Relaxed surfaces of Sc2SiNi (Amm2)

Miller indices refer to the conventional cell with roughly a = 4.0 Å, b = 3.5 Å, c = 10.1 Å. A slab's termination, or an adsorbate's site, needn't be the most stable one. Unless it was free, the lattice is the bulk crystal's, which may come from another functional.

A (001) slab (3 Ni, 6 Sc and 3 Si atoms), relaxed in r2SCAN with the first 4 atoms held:
12
Lattice="3.5134 0 0 0 3.9689 0 0 0 27.7906" pbc="T T F"
Sc 1.757 0 12.455
Ni 0 1.984 13.217
Si 0 0 14.596
Sc 1.757 1.984 15.336
Sc 0 0 7.476
Ni 1.757 1.984 8.278
Si 1.757 0 9.586
Sc 0 1.984 10.314
Sc 0 0 17.465
Ni 1.757 1.984 18.215
Si 1.757 0 19.632
Sc 0 1.984 20.184
